Relaxed structures from a DFT study of these cases:
- an O vacancy near the interface of amorphous Al2O3 on amorphous InGaZn4O7
- an O vacancy with added 2 H near the interface of amorphous Al2O3 on amorphous InGaZn4O7

They can include metastable forms and reference structures, such as a clean host or a free molecule. Learned potentials proposed many of the starting structures, and made any amorphous part.

A periodic cell (Al52Ga11H2In11O154Zn44, charge +2), relaxed in r2SCAN:
274
Lattice="11 0 0 0 11 0 0 0 25.5228" pbc="T T T"
Al 3.687 1.387 0.052
Zn 3.661 4.455 0.057
Zn 0.611 1.359 0.245
O 5.633 4.006 0.161
O 8.593 7.737 0.152
Al 10.739 4.604 0.378
Zn 2.268 7.024 0.429
Zn 10.545 7.911 0.445
Zn 5.133 8.649 0.39
Ga 6.698 0.507 0.529
O 7.056 9.736 0.59
In 7.573 5.798 0.655
O 3.257 8.873 0.81
Zn 8.657 2.322 1.423
O 3.029 5.623 1.445
O 6.046 7.196 1.42
O 4.007 1.906 1.707
O 10.45 1.564 1.835
O 6.923 1.376 2.13
O 7.793 3.994 2.07
O 0.912 7.616 2.069
In 7.772 8.44 2.13
O 10.885 4.491 2.161
In 5.744 3.209 2.289
Zn 4.499 6.532 2.392
Zn 1.392 5.707 2.594
O 8.755 6.608 2.563
Zn 2.385 8.913 2.668
Zn 10.727 10.897 2.811
Ga 3.072 0.964 3.033
O 9.552 9.356 2.967
O 1.688 10.701 3.01
Zn 0.348 2.788 3.175
O 4.897 4.886 3.331
Zn 10.496 7.66 3.491
O 3.81 7.897 3.636
In 8.952 4.83 3.657
O 6.962 9.548 3.674
Zn 6.344 0.602 3.836
O 2.18 2.439 3.79
O 4.431 10.97 3.774
O 5.492 2.503 4.379
O 1.953 5.457 4.459
Zn 5.265 8.952 4.463
In 3.437 3.852 4.649
Ga 8.661 9.982 4.629
O 10.194 3.361 4.705
O 10.28 0.149 4.795
O 0.953 8.362 4.788
Zn 5.727 5.776 4.854
O 9.966 6.305 5.069
Zn 2.628 7.276 5.088
Zn 1.027 10.313 5.218
O 7.557 5.036 5.279
O 7.663 0.402 5.369
Zn 4.312 0.57 5.625
O 6.336 7.395 5.622
In 0.369 4.822 5.76
Zn 9.414 1.588 5.876
O 8.92 8.618 5.858
Ga 8.108 6.85 5.97
O 2.463 0.288 6.13
O 4.638 4.662 6.1
In 6.435 3.256 6.167
O 4.946 9.742 6.225
In 10.791 7.925 6.54
O 1.815 3.606 6.665
O 3.246 7.669 6.864
Zn 6.598 10.744 6.877
O 5.405 1.439 7.003
Zn 1.505 1.67 6.964
O 8.192 2.496 7.113
Zn 5.356 8.113 7.283
O 0.827 9.503 7.335
Zn 2.917 9.606 7.29
O 10.686 1.501 7.535
O 0.518 6.157 7.489
O 8.636 6.806 7.804
Zn 4.629 5.088 7.992
O 6.192 3.984 8.229
Zn 2.31 6.806 8.27
O 6.711 9.507 8.357
Zn 4.173 1.156 8.476
Zn 9.669 2.851 8.525
Ga 1.935 3.835 8.525
Zn 10.987 10.803 8.453
O 5.516 6.717 8.612
Zn 6.96 2.257 8.704
O 2.519 2.097 8.821
Zn 7.229 5.561 8.881
Zn 10.137 5.698 8.926
O 3.833 10.266 8.922
O 3.058 5.131 9.153
In 8.271 8.444 9.226
O 0.354 3.949 9.444
O 8.73 4.401 9.411
O 9.549 10.063 9.611
O 5.65 1.278 9.808
O 2.172 7.746 9.904
O 8.537 1.93 10.028
Zn 5.65 10.155 9.977
O 1.134 10.95 10.058
O 10.246 7.028 10.37
O 7.433 7.003 10.492
Zn 5.451 7.192 10.483
In 2.804 9.58 10.638
Ga 8.572 0.265 10.751
In 1.97 1.691 10.878
Ga 8.308 3.535 11.104
Ga 0.919 7.205 11.092
O 7.269 10.068 11.121
Ga 5.242 2.365 11.224
Zn 3.388 5.037 11.231
O 6.48 3.75 11.331
O 4.695 8.813 11.29
Zn 10.898 10.08 11.25
O 3.554 3.083 11.357
Zn 0.27 4.357 11.379
Zn 8.813 6.748 11.8
O 9.453 4.788 11.947
O 2.91 0.176 12.009
O 1.605 5.707 12.035
O 4.859 6.036 12.041
O 0.835 8.709 12.121
O 9.693 0.186 12.235
O 0.595 2.62 12.218
O 5.47 1.082 12.612
O 8.309 2.338 12.793
Zn 6.203 4.91 12.928
Zn 7.498 9.546 12.912
Zn 4.663 7.768 13.032
Ga 10.09 1.825 13.153
O 8.805 8.116 13.334
Al 3.943 0.466 13.354
Ga 6.772 1.884 13.749
Zn 10.707 8.448 13.693
O 2.871 7.536 13.813
Zn 9.5 5.076 13.871
O 7.662 5.752 13.914
Al 1.903 6.035 13.946
Zn 1.691 2.546 14.072
O 6.261 8.45 14.127
Zn 4.613 3.298 14.213
O 2.679 4.392 14.204
O 0.071 6.465 14.2
O 0.262 1.159 14.374
O 3.427 1.758 14.379
O 4.094 10.011 14.423
O 7.06 10.966 14.461
O 9.989 3.412 14.635
Al 7.667 7.335 14.78
O 1.022 9.481 14.831
Al 2.697 8.903 14.902
Al 5.733 9.881 15.202
H 8.711 2.358 15.456
Al 0.255 10.909 15.544
O 7.975 1.869 15.898
H 7.669 4.344 15.858
O 4.163 5.877 15.854
O 1.736 6.095 15.966
Al 0.036 6.739 16.031
O 9.174 7.56 15.972
O 9.575 10.316 15.954
Al 7.947 0.006 16.062
Al 2.883 4.477 16.053
O 1.462 3.202 16.194
Al 10.725 3.65 16.19
O 6.61 6.793 16.162
O 4.713 3.532 16.252
O 5.429 0.345 16.582
Al 5.632 5.311 16.612
O 3.043 8.463 16.57
O 6.871 9.376 16.616
O 10.237 5.298 16.699
O 7.436 4.463 16.795
O 0.872 0.491 17.018
Al 9.696 8.892 17.031
Al 4.905 1.984 17.108
Al 3.19 6.626 17.155
O 0.309 8.174 17.177
O 9.818 2.805 17.408
Al 1.635 1.942 17.488
Al 8.757 5.429 17.657
Al 8.074 2.208 17.787
O 2.986 4.817 17.823
Al 6.53 7.587 17.754
O 7.796 0.333 17.882
O 3.344 1.61 17.894
Al 1.868 8.741 17.948
Al 6.137 10.453 18.038
O 6.284 2.535 18.21
O 5.257 6.275 18.212
O 7.877 6.683 18.527
O 2.562 7.288 18.65
O 9.432 9.476 18.701
O 5.778 8.855 18.846
O 1.142 2.931 18.879
O 2.325 10.157 18.858
Al 10.273 3.1 19.223
O 9.208 4.602 19.177
Al 3.413 0.481 19.29
Al 9.058 0.169 19.419
O 5.187 0.265 19.385
O 8.868 1.943 19.404
Al 2.538 4.199 19.384
Al 5.825 3.164 19.794
O 4.004 3.166 20.046
Al 5.262 5.969 19.992
O 0.807 8.486 20.026
O 6.55 4.755 20.1
O 1.217 5.295 20.059
Al 10.074 8.55 20.065
Al 8.232 5.675 20.228
O 10.764 0.277 20.297
Al 2.137 6.963 20.335
O 9.392 7.047 20.469
Al 5.011 8.727 20.517
Al 1.294 10.193 20.456
O 3.649 5.658 20.59
O 7.777 10.755 20.604
O 2.515 0.52 20.824
Al 6.179 0.418 21.015
O 10.682 3.061 21.006
O 5.906 7.26 21.043
O 3.304 8.416 20.977
O 5.94 2.147 21.202
Al 0.715 4.398 21.47
Al 10.819 1.452 21.733
O 9.641 9.229 21.659
O 5.313 10.01 21.658
Al 4.217 2.713 21.862
O 2.337 3.752 22.059
O 8.467 5.606 22.064
O 1.887 6.656 22.128
Al 9.113 7.349 22.209
Al 8.453 10.452 22.274
O 1.043 10.089 22.366
O 9.283 1.124 22.527
Al 3.385 5.393 22.509
Al 2.421 0.367 22.628
O 4.027 1.195 22.786
O 4.795 4.158 22.785
Al 3.015 8.127 22.758
O 7.681 8.053 22.922
O 6.87 0.358 22.961
O 1.135 1.649 22.988
O 10.891 4.831 22.988
Al 6.04 7.295 23.032
O 4.289 6.904 23.085
O 10.512 7.522 23.293
O 7.635 3.418 23.377
Al 9.05 4.608 23.363
Al 10.696 9.34 23.404
Al 5.106 10.579 23.417
Al 7.95 1.693 23.547
O 3.319 9.881 23.512
Al 0.902 6.383 23.687
Al 1.735 3.307 23.826
O 9.025 9.958 23.928
Al 6.122 4.283 23.965
O 2.368 5.134 24.078
O 6.613 5.953 24.138
O 5.815 8.897 24.1
O 2.011 7.887 24.237
Al 7.748 8.898 24.572
O 3.144 2.794 24.76
Al 2.183 9.601 25.047
O 5.106 0.431 25.096
O 9.133 4.742 25.141
O 0.363 9.557 25.107
O 0.494 3.197 25.151
O 8.045 1.496 25.27
O 0.401 6.162 25.435
O 2.237 0.367 25.492

A periodic cell (Al52Ga11H2In11O154Zn44, charge +2), relaxed in r2SCAN:
274
Lattice="11 0 0 0 11 0 0 0 25.5228" pbc="T T T"
Al 3.649 1.38 0.054
Zn 3.617 4.44 0.059
Zn 0.579 1.36 0.237
O 5.584 3.977 0.164
O 8.566 7.75 0.151
Al 10.697 4.604 0.373
Zn 2.24 7.008 0.421
Zn 10.518 7.921 0.441
Zn 5.105 8.647 0.391
Ga 6.666 0.509 0.518
O 7.019 9.737 0.585
In 7.553 5.806 0.655
O 3.226 8.866 0.806
Zn 8.635 2.316 1.415
O 3.005 5.619 1.45
O 6.026 7.197 1.422
O 3.988 1.895 1.71
O 10.43 1.565 1.841
O 6.902 1.374 2.122
O 7.777 3.992 2.067
O 0.893 7.615 2.073
In 7.759 8.447 2.122
O 10.862 4.49 2.159
In 5.726 3.204 2.284
Zn 4.481 6.525 2.39
Zn 1.37 5.706 2.596
O 8.735 6.611 2.562
Zn 2.376 8.905 2.662
Zn 10.724 10.9 2.809
Ga 3.068 0.958 3.044
O 9.548 9.361 2.961
O 1.684 10.693 3.035
Zn 0.343 2.787 3.174
O 4.891 4.881 3.331
Zn 10.489 7.668 3.5
In 8.953 4.828 3.646
O 3.807 7.898 3.635
O 6.96 9.553 3.673
Zn 6.344 0.596 3.83
O 2.173 2.435 3.8
O 4.428 10.966 3.786
O 5.482 2.493 4.388
O 1.951 5.458 4.459
Zn 5.262 8.955 4.457
Ga 8.666 9.988 4.621
O 10.202 3.366 4.711
In 3.436 3.851 4.652
O 10.294 0.149 4.8
Zn 5.74 5.769 4.846
O 0.956 8.368 4.803
O 9.966 6.31 5.064
Zn 2.628 7.277 5.088
Zn 1.054 10.323 5.201
O 7.567 5.025 5.278
O 7.673 0.409 5.358
Zn 4.342 0.576 5.639
O 6.356 7.389 5.607
In 0.372 4.829 5.764
Zn 9.435 1.582 5.876
O 8.931 8.628 5.851
Ga 8.13 6.853 5.958
O 2.487 0.284 6.139
O 4.651 4.655 6.096
In 6.456 3.249 6.161
O 4.985 9.745 6.229
In 10.797 7.946 6.555
O 1.828 3.603 6.665
O 3.269 7.675 6.857
Zn 6.638 10.738 6.881
O 5.441 1.435 7.028
Zn 1.527 1.669 6.963
O 8.214 2.485 7.108
Zn 5.384 8.114 7.267
Zn 2.934 9.605 7.295
O 0.849 9.501 7.377
O 0.543 6.171 7.483
O 10.719 1.489 7.556
O 8.676 6.822 7.792
Zn 4.657 5.086 7.979
O 6.221 3.983 8.224
Zn 2.33 6.82 8.265
O 6.772 9.517 8.375
Zn 4.208 1.15 8.494
Zn 9.692 2.848 8.508
Ga 1.965 3.837 8.519
Zn 0.039 10.81 8.508
O 5.55 6.715 8.582
Zn 6.975 2.252 8.706
O 2.563 2.109 8.845
Zn 7.268 5.566 8.849
Zn 10.178 5.718 8.938
O 3.865 10.262 8.917
O 3.089 5.137 9.147
In 8.336 8.445 9.243
O 0.392 3.974 9.44
O 8.774 4.411 9.371
O 9.594 10.076 9.664
O 5.676 1.268 9.849
O 2.207 7.754 9.907
O 8.558 1.936 10.014
Zn 5.704 10.151 9.98
O 1.185 10.964 10.136
O 10.257 7.078 10.37
Zn 5.497 7.185 10.446
O 7.467 6.995 10.47
In 2.847 9.596 10.644
Ga 8.581 0.281 10.769
In 2.076 1.702 10.91
Ga 8.374 3.572 11.066
Ga 0.933 7.234 11.081
Zn 3.433 5.065 11.189
O 7.289 10.084 11.179
Ga 5.313 2.367 11.26
O 6.539 3.771 11.305
O 4.735 8.806 11.252
Zn 10.923 10.095 11.312
O 3.634 3.117 11.414
Zn 0.345 4.36 11.366
Zn 8.793 6.765 11.846
O 9.544 4.809 11.903
O 3.145 0.227 11.982
O 1.651 5.741 12.041
O 4.891 6.054 12.023
O 0.928 8.726 12.147
O 9.712 0.233 12.249
O 0.686 2.636 12.231
O 5.631 1.239 12.782
O 8.389 2.441 12.75
Zn 6.231 4.936 12.9
Zn 4.769 7.83 12.966
Zn 7.588 9.619 12.996
Ga 10.149 1.864 13.141
O 8.882 8.18 13.328
Al 4.092 0.491 13.409
O 7.757 5.853 13.703
Zn 10.761 8.463 13.711
Ga 6.846 2.358 13.766
Zn 9.526 5.059 13.838
Al 1.901 6.029 13.921
O 3.049 7.427 13.939
Zn 1.734 2.502 14.084
Zn 4.543 3.401 14.187
O 2.715 4.41 14.241
O 0.119 6.481 14.211
O 6.276 8.337 14.178
O 0.325 1.129 14.334
O 3.483 1.766 14.419
O 4.17 9.974 14.409
O 10.059 3.409 14.592
O 7.138 10.759 14.569
Al 7.717 7.301 14.778
O 1.14 9.461 14.841
Al 2.804 8.872 14.94
H 4.195 6.436 15.103
H 8.712 2.569 15.308
Al 5.794 9.794 15.276
Al 0.345 10.894 15.518
O 7.932 2.003 15.574
Al 8.119 0.215 15.938
O 4.273 5.854 15.88
O 9.199 7.608 15.944
O 9.654 10.35 15.908
O 1.773 6.061 15.993
Al 0.057 6.723 16.05
Al 2.763 4.476 16.097
O 1.433 3.196 16.2
Al 10.69 3.653 16.191
O 6.774 6.528 16.169
O 4.732 3.511 16.252
O 5.358 0.256 16.573
O 3.154 8.385 16.606
Al 5.851 5.046 16.655
O 10.182 5.301 16.664
O 6.666 9.116 16.735
O 0.89 0.482 17.009
Al 9.718 8.93 17.001
Al 4.834 1.901 17.073
O 7.437 4.205 17.094
O 0.333 8.186 17.152
O 9.79 2.743 17.352
Al 3.373 6.58 17.357
Al 1.591 1.942 17.515
Al 8.661 5.379 17.623
O 7.776 0.375 17.705
Al 7.926 2.475 17.726
Al 6.498 7.554 17.722
O 3.028 4.798 17.837
O 3.291 1.592 17.898
Al 1.896 8.708 17.913
Al 6.107 10.376 18.013
O 6.125 2.413 18.234
O 5.163 6.278 18.168
O 7.809 6.645 18.547
O 2.523 7.276 18.694
O 9.396 9.511 18.655
O 2.284 10.124 18.843
O 1.095 2.967 18.866
O 5.744 8.795 18.931
Al 10.21 3.098 19.201
O 9.251 4.638 19.167
Al 8.977 0.243 19.319
Al 3.381 0.44 19.277
O 8.731 2.018 19.339
O 5.141 0.202 19.372
Al 2.516 4.215 19.425
Al 5.743 3.133 19.786
Al 5.237 5.961 20.002
Al 10.004 8.585 20.044
O 3.932 3.147 20.066
O 6.496 4.724 20.061
O 1.18 5.308 20.068
O 0.742 8.484 20.054
O 10.697 0.311 20.239
Al 8.216 5.676 20.192
Al 2.058 6.986 20.369
Al 1.223 10.2 20.427
O 9.336 7.075 20.453
O 7.736 10.788 20.546
O 3.614 5.639 20.581
Al 4.976 8.702 20.553
O 2.462 0.506 20.801
Al 6.125 0.401 20.977
O 10.632 3.049 20.985
O 3.262 8.402 21.005
O 5.859 7.222 21.091
O 5.871 2.125 21.199
Al 0.651 4.392 21.46
O 9.575 9.247 21.643
Al 10.781 1.443 21.715
O 5.278 10.004 21.67
Al 4.174 2.696 21.869
O 8.432 5.599 22.035
O 2.278 3.76 22.06
O 1.851 6.647 22.146
Al 9.067 7.351 22.191
Al 8.409 10.482 22.237
O 0.961 10.128 22.343
O 9.242 1.135 22.508
Al 3.337 5.379 22.517
Al 2.366 0.359 22.61
O 3.968 1.182 22.788
O 4.745 4.141 22.796
Al 2.985 8.112 22.781
O 6.836 0.359 22.944
O 7.642 8.023 22.941
O 1.091 1.654 22.979
O 10.839 4.832 22.982
Al 6.002 7.27 23.046
O 4.245 6.882 23.117
O 10.471 7.532 23.273
O 7.589 3.415 23.373
Al 8.996 4.612 23.352
Al 10.638 9.353 23.389
Al 5.063 10.579 23.411
Al 7.912 1.692 23.538
O 3.259 9.877 23.51
Al 0.849 6.382 23.686
Al 1.685 3.303 23.821
O 8.973 9.972 23.905
Al 6.077 4.265 23.974
O 2.319 5.126 24.09
O 5.771 8.893 24.097
O 6.578 5.931 24.151
O 1.962 7.885 24.246
Al 7.711 8.902 24.56
O 3.087 2.782 24.767
Al 2.139 9.6 25.05
O 5.071 0.434 25.088
O 0.442 3.193 25.146
O 9.094 4.744 25.133
O 0.317 9.568 25.093
O 8.016 1.497 25.261
O 0.354 6.167 25.436
O 2.201 0.358 25.52

A periodic cell (Al52Ga11H2In11O154Zn44, charge +2), relaxed in r2SCAN:
274
Lattice="11 0 0 0 11 0 0 0 25.5228" pbc="T T T"
O 2.18 0.341 0.022
Zn 3.582 4.428 0.036
Al 3.626 1.369 0.054
Zn 0.565 1.359 0.224
O 5.548 3.953 0.166
O 8.552 7.745 0.167
Al 10.692 4.597 0.38
Zn 2.244 6.995 0.42
Zn 10.513 7.91 0.415
Zn 5.099 8.636 0.395
Ga 6.661 0.509 0.497
In 7.542 5.813 0.64
O 7.008 9.736 0.596
O 3.221 8.858 0.809
Zn 8.62 2.332 1.409
O 3.01 5.606 1.458
O 6.025 7.191 1.455
O 3.962 1.888 1.713
O 10.424 1.587 1.849
O 6.882 1.386 2.103
O 7.752 4.013 2.074
O 0.9 7.609 2.093
In 7.762 8.457 2.128
O 10.857 4.494 2.177
In 5.687 3.205 2.253
Zn 4.478 6.505 2.411
Zn 1.381 5.708 2.611
O 8.762 6.644 2.603
Zn 2.38 8.911 2.649
Zn 10.73 10.92 2.798
O 9.544 9.397 2.961
Ga 3.062 0.962 3.061
O 1.678 10.691 3.063
Zn 0.35 2.788 3.187
O 4.868 4.865 3.389
Zn 10.481 7.691 3.499
In 8.966 4.837 3.636
O 3.803 7.894 3.643
O 6.964 9.567 3.69
Zn 6.316 0.546 3.767
O 2.175 2.436 3.834
O 4.404 10.935 3.796
O 5.422 2.429 4.338
Zn 5.257 8.943 4.448
O 1.968 5.466 4.487
Ga 8.683 10.042 4.614
O 10.211 3.376 4.74
In 3.428 3.847 4.728
O 10.304 0.185 4.807
O 0.933 8.376 4.831
Zn 5.777 5.728 4.867
O 9.94 6.32 5.096
Zn 2.611 7.313 5.097
Zn 1.062 10.341 5.197
O 7.677 0.486 5.341
O 7.576 4.959 5.278
O 6.377 7.357 5.608
Zn 4.356 0.558 5.66
In 0.375 4.855 5.784
O 8.927 8.677 5.836
Zn 9.469 1.639 5.888
Ga 8.162 6.884 5.946
In 6.522 3.107 5.989
O 2.502 0.293 6.16
O 4.807 4.497 6.177
O 5.046 9.758 6.217
In 10.773 7.982 6.589
O 1.875 3.633 6.656
O 3.298 7.69 6.862
Zn 6.689 10.726 6.865
Zn 1.546 1.691 6.977
O 5.484 1.46 7.065
O 8.17 2.552 7.142
Zn 5.419 8.147 7.272
Zn 2.907 9.611 7.333
O 0.843 9.541 7.385
O 0.561 6.202 7.479
O 10.716 1.548 7.554
O 8.728 6.901 7.781
Zn 4.662 5.132 7.968
Zn 2.331 6.842 8.271
O 6.809 9.533 8.373
Zn 4.231 1.159 8.543
Ga 1.989 3.86 8.527
O 5.617 6.713 8.548
Zn 0.077 10.866 8.534
Zn 9.717 2.897 8.553
Zn 6.976 2.146 8.675
O 6.08 3.971 8.733
O 2.578 2.128 8.832
Zn 7.365 5.722 8.852
O 3.884 10.267 8.91
Zn 10.216 5.75 8.97
O 3.106 5.166 9.147
O 8.759 4.46 9.341
In 8.396 8.529 9.306
O 0.395 4.018 9.412
H 6.062 4.03 9.723
O 9.631 10.169 9.676
O 5.697 1.247 9.912
O 2.209 7.784 9.898
O 8.558 1.986 10.033
Zn 5.725 10.142 9.994
O 1.238 10.992 10.149
O 10.263 7.153 10.349
Zn 5.518 7.172 10.445
O 7.49 7.048 10.461
In 2.874 9.605 10.667
Ga 8.599 0.332 10.803
In 2.147 1.716 10.929
Ga 8.38 3.608 11.096
Ga 0.937 7.279 11.089
Zn 3.441 5.061 11.239
O 4.76 8.792 11.23
O 7.337 10.08 11.16
O 6.536 3.783 11.293
Ga 5.37 2.306 11.386
O 3.701 3.12 11.396
Zn 0.37 4.363 11.379
Zn 10.967 10.205 11.377
O 9.561 4.86 11.846
O 3.283 0.258 11.948
Zn 8.794 6.803 11.864
O 1.651 5.768 12.027
O 4.931 6.041 12.004
O 0.971 8.788 12.131
O 0.715 2.625 12.161
O 9.719 0.32 12.268
O 8.404 2.548 12.839
O 5.704 1.286 12.936
Zn 6.222 4.888 12.986
Zn 4.764 7.803 12.959
Zn 7.582 9.616 12.999
Ga 10.169 1.957 13.184
O 8.907 8.214 13.291
Al 4.122 0.512 13.454
O 7.784 5.877 13.675
Zn 10.771 8.521 13.705
Zn 9.543 5.107 13.808
Al 1.885 6.043 13.942
O 3.041 7.436 13.924
Ga 6.965 2.377 14.025
Zn 1.704 2.568 14.101
O 6.262 8.304 14.143
Zn 4.549 3.419 14.192
O 2.724 4.433 14.224
O 0.12 6.566 14.176
O 0.334 1.14 14.327
O 3.459 1.796 14.402
O 10.435 3.572 14.394
O 4.158 9.967 14.393
O 7.151 10.67 14.584
Al 7.695 7.299 14.789
O 1.137 9.494 14.839
Al 2.79 8.878 14.932
H 4.182 6.443 15.114
Al 5.768 9.757 15.267
Al 0.325 10.923 15.527
O 7.725 1.938 15.727
O 4.253 5.861 15.891
O 9.166 7.643 15.93
O 9.642 10.38 15.926
Al 8.067 0.214 15.966
O 1.74 6.047 15.955
Al 0.037 6.742 16.017
Al 10.702 3.674 16.102
Al 2.763 4.479 16.095
O 1.454 3.203 16.213
O 6.76 6.503 16.154
O 4.704 3.506 16.259
O 5.307 0.209 16.564
Al 5.829 5.034 16.641
O 10.141 5.317 16.586
O 3.139 8.373 16.594
O 6.531 9.027 16.718
O 0.891 0.49 17.016
Al 9.711 8.947 16.997
Al 4.839 1.873 17.059
O 7.411 4.239 17.085
O 0.322 8.184 17.131
O 9.807 2.788 17.268
Al 3.381 6.58 17.379
Al 1.593 1.953 17.512
Al 7.917 2.516 17.543
Al 8.656 5.384 17.6
O 7.721 0.168 17.743
Al 6.476 7.519 17.725
O 3.005 4.815 17.839
O 3.291 1.585 17.898
Al 1.884 8.703 17.887
Al 6.063 10.314 17.996
O 6.136 2.384 18.202
O 5.153 6.255 18.178
O 7.806 6.638 18.543
O 2.511 7.285 18.697
O 9.42 9.477 18.668
O 2.251 10.107 18.838
O 1.095 2.96 18.875
O 5.744 8.755 18.963
Al 10.19 3.079 19.134
O 9.257 4.635 19.137
O 8.727 1.98 19.191
Al 8.918 0.207 19.263
Al 3.358 0.419 19.26
O 5.113 0.164 19.366
Al 2.507 4.21 19.422
Al 5.764 3.107 19.75
Al 5.236 5.935 20.014
O 3.945 3.152 20.055
O 6.501 4.704 20.058
O 1.171 5.311 20.067
O 0.733 8.461 20.09
Al 9.998 8.565 20.06
O 10.675 0.289 20.245
Al 8.217 5.654 20.177
Al 2.038 6.991 20.37
Al 1.199 10.191 20.421
O 9.328 7.054 20.465
O 3.607 5.634 20.588
Al 4.973 8.678 20.57
O 7.734 10.788 20.561
O 2.449 0.492 20.792
Al 6.107 0.376 20.94
O 10.583 3.039 20.95
O 3.26 8.392 21.015
O 5.85 7.193 21.116
O 5.874 2.101 21.177
Al 0.62 4.369 21.431
Al 10.755 1.439 21.686
O 9.559 9.225 21.662
O 5.284 9.986 21.679
Al 4.188 2.68 21.843
O 2.252 3.756 22.045
O 8.421 5.574 22.037
O 1.842 6.646 22.152
Al 9.052 7.327 22.199
Al 8.404 10.485 22.237
O 0.957 10.108 22.351
O 9.232 1.134 22.514
Al 3.319 5.368 22.501
Al 2.352 0.352 22.594
O 3.958 1.175 22.777
O 4.729 4.123 22.796
Al 2.974 8.102 22.784
O 6.828 0.348 22.973
O 1.069 1.646 22.962
O 10.833 4.804 22.978
O 7.634 7.986 22.968
O 4.229 6.866 23.133
Al 5.986 7.252 23.053
O 10.456 7.51 23.29
O 7.573 3.405 23.388
Al 8.992 4.59 23.351
Al 10.624 9.339 23.38
Al 5.057 10.58 23.407
Al 7.902 1.682 23.539
O 3.252 9.873 23.517
Al 0.842 6.365 23.683
Al 1.658 3.291 23.797
O 8.96 9.962 23.911
Al 6.056 4.247 23.975
O 2.304 5.111 24.087
O 5.764 8.882 24.108
O 6.551 5.913 24.175
O 1.954 7.874 24.256
Al 7.697 8.896 24.559
O 3.049 2.762 24.765
Al 2.128 9.59 25.044
O 5.055 0.432 25.091
O 0.425 3.188 25.146
O 9.088 4.739 25.14
O 0.304 9.555 25.093
O 8.023 1.494 25.266
O 0.355 6.156 25.446
